Relaxed point defects in Hf7ZrO16 (P-1)

Each is one defect in a periodic cell, named by the atoms that it adds and removes. Nearby atoms may have rearranged, and its site needn't be the most stable one. Unless it was free, the lattice is the bulk crystal's, which may come from another functional.

I in place of one Zr atom (Hf28IO64Zr3, atomic moments summing to 0.8 μB), loosely relaxed in HSE06:
96
Lattice="5.1109 -3.9382 -7.9499 -6.3198 -8.2262 0.003 -5.5709 4.271 -7.9427" pbc="T T T"
O -4.383 -5.34 -15.056
O -1.248 -1.226 -15.025
O -7.12 -6.096 -14.004
O -3.878 -1.957 -13.976
Hf -0.483 0.06 -13.653
Hf -3.639 -4.07 -13.643
O -2.516 -5.744 -13.042
O 0.636 -1.631 -13.028
Hf -6.599 -5.067 -12.192
Hf -3.368 -0.912 -12.171
O -5.654 -7.075 -12.019
O -2.484 -2.955 -12.023
O -4.497 -4.787 -11.804
O -1.338 -0.666 -11.801
Hf -3.546 -6.812 -11.635
Hf -0.403 -2.721 -11.642
O -1.619 -7.461 -11.06
O -6.967 -3.367 -11.079
O 1.525 -3.369 -11.055
O -3.826 0.757 -11.056
O -7.656 -6.121 -10.8
O -4.479 -1.977 -10.831
Hf -6.514 -7.808 -10.194
Hf -3.358 -3.703 -10.208
O -1.186 -4.074 -10.062
O -6.49 0.039 -10.059
O -4.314 -8.182 -10.03
O -9.646 -4.099 -10.046
O -3.071 -5.778 -9.826
O 0.087 -1.68 -9.822
Zr -6.193 -2.074 -9.676
Hf -3.034 2.024 -9.664
Hf -0.843 -6.167 -9.628
Zr 2.289 -2.064 -9.65
O 0.288 -7.895 -9.079
O -5.07 -3.786 -9.069
O 3.417 -3.785 -9.061
O -1.916 0.324 -9.078
O -5.768 -6.519 -8.81
O -2.606 -2.43 -8.796
O 0.351 -5.013 -8.251
Hf -3.813 -7.174 -8.211
Hf -9.154 -3.067 -8.205
Hf -0.652 -3.094 -8.211
Hf -6.007 1.052 -8.207
O -8.211 -5.104 -8.063
O -2.891 -9.255 -8.033
O -5.055 -0.982 -8.047
O -1.763 -7.027 -7.945
O -3.904 1.29 -7.858
O -7.062 -2.822 -7.832
O 1.434 -2.783 -7.787
Hf -0.788 -8.961 -7.712
Hf -6.114 -4.853 -7.68
Hf 2.344 -4.848 -7.687
Hf -2.945 -0.747 -7.685
O -4.168 -5.486 -7.074
O -1.009 -1.378 -7.084
O -4.858 -8.236 -6.818
O -10.212 -4.131 -6.831
O -1.699 -4.088 -6.763
O -7.048 -0.029 -6.833
Hf -3.743 -9.961 -6.22
Zr -9.077 -5.847 -6.213
Hf -5.926 -1.717 -6.234
O -6.853 -6.227 -6.057
O -3.725 -2.104 -6.072
O -0.272 -8.088 -5.868
I -0.588 -5.865 -5.875
O -5.628 -3.808 -5.858
O -2.459 0.275 -5.858
O 2.872 -3.831 -5.841
Hf -3.461 -4.149 -5.708
Hf -0.246 -0.099 -5.703
O -2.314 -5.863 -5.052
O 0.873 -1.768 -5.057
O 0.23 -4.419 -4.916
O -2.964 -8.648 -4.846
O -8.305 -4.544 -4.832
O -5.155 -0.435 -4.849
Hf -6.377 -5.188 -4.231
Hf -3.229 -1.086 -4.239
O -5.441 -7.245 -4.06
O -2.261 -3.116 -4.094
O -4.267 -4.966 -3.896
O -1.129 -0.827 -3.852
Hf -0.2 -2.792 -3.661
Hf -3.379 -7.048 -3.649
O -4.267 -2.195 -2.898
O -7.421 -6.269 -2.849
Hf -3.141 -3.861 -2.264
Hf -6.319 -7.963 -2.24
O -2.845 -5.965 -1.889
O 0.322 -1.822 -1.872
O -5.52 -6.7 -0.88
O -2.364 -2.579 -0.88

I in place of one Zr atom (Hf28IO64Zr3, charge -1), loosely relaxed in HSE06:
96
Lattice="5.1109 -3.9382 -7.9499 -6.3198 -8.2262 0.003 -5.5709 4.271 -7.9427" pbc="T T T"
O -4.367 -5.35 -15.077
O -1.25 -1.232 -15.031
O -7.129 -6.113 -14
O -3.85 -1.976 -13.987
Hf -3.622 -4.093 -13.656
Hf -0.492 0.051 -13.662
O -2.512 -5.749 -13.044
O 0.632 -1.629 -13.025
Hf -6.603 -5.084 -12.19
Hf -3.371 -0.89 -12.159
O -5.651 -7.073 -12.016
O -2.489 -2.949 -12.026
O -4.5 -4.775 -11.81
O -1.341 -0.659 -11.798
Hf -3.542 -6.806 -11.625
Hf -0.409 -2.72 -11.633
O -1.622 -7.451 -11.064
O 1.521 -3.37 -11.059
O -6.982 -3.404 -11.042
O -3.81 0.762 -11.027
O -7.667 -6.133 -10.812
O -4.459 -1.947 -10.784
Hf -6.511 -7.81 -10.191
Hf -3.347 -3.683 -10.206
O -1.197 -4.069 -10.07
O -6.491 0.032 -10.076
O -4.308 -8.182 -10.032
O -9.652 -4.108 -10.045
O -3.078 -5.766 -9.827
O 0.097 -1.669 -9.831
Zr -6.19 -2.08 -9.676
Hf -3.032 2.034 -9.652
Hf -0.839 -6.159 -9.605
Zr 2.277 -2.073 -9.641
O 0.298 -7.901 -9.09
O -5.051 -3.776 -9.05
O 3.402 -3.797 -9.065
O -1.896 0.353 -9.053
O -2.582 -2.355 -8.866
O -5.766 -6.506 -8.829
O 0.362 -5.012 -8.3
Hf -3.807 -7.177 -8.216
Hf -9.15 -3.072 -8.213
Hf -0.675 -3.114 -8.187
Hf -6.014 1.055 -8.219
O -8.209 -5.1 -8.058
O -2.898 -9.286 -8.033
O -1.778 -7.08 -8.012
O -5.056 -0.977 -8.049
O -3.908 1.292 -7.855
O -7.058 -2.824 -7.833
O 1.428 -2.788 -7.769
Hf -0.796 -8.964 -7.747
Hf -6.109 -4.856 -7.677
Hf 2.306 -4.86 -7.686
Hf -2.94 -0.741 -7.689
O -4.194 -5.522 -7.061
O -1.009 -1.369 -7.071
O -1.842 -4.008 -6.901
O -4.862 -8.244 -6.831
O -10.217 -4.133 -6.836
O -7.042 -0.035 -6.839
Hf -3.743 -9.968 -6.22
Zr -9.078 -5.842 -6.206
Hf -5.91 -1.722 -6.238
O -6.853 -6.221 -6.055
O -3.736 -2.083 -6.075
O -0.27 -8.157 -5.909
O -5.623 -3.807 -5.865
O -2.463 0.291 -5.853
O 2.878 -3.837 -5.84
Hf -3.419 -4.16 -5.746
Hf -0.244 -0.09 -5.705
I -0.478 -6.039 -5.549
O -2.343 -5.833 -4.981
O 0.295 -4.31 -4.964
O 0.901 -1.721 -5.024
O -2.947 -8.63 -4.862
O -8.311 -4.536 -4.831
O -5.165 -0.43 -4.845
Hf -6.371 -5.177 -4.225
Hf -3.234 -1.089 -4.245
O -5.449 -7.242 -4.058
O -2.255 -3.11 -4.11
O -4.298 -4.961 -3.862
O -1.135 -0.822 -3.857
Hf -0.189 -2.797 -3.678
Hf -3.394 -7.037 -3.649
O -4.267 -2.199 -2.91
O -7.427 -6.265 -2.845
Hf -3.145 -3.868 -2.289
Hf -6.336 -7.972 -2.244
O -2.846 -5.97 -1.885
O 0.317 -1.823 -1.867
O -5.523 -6.714 -0.889
O -2.366 -2.587 -0.888
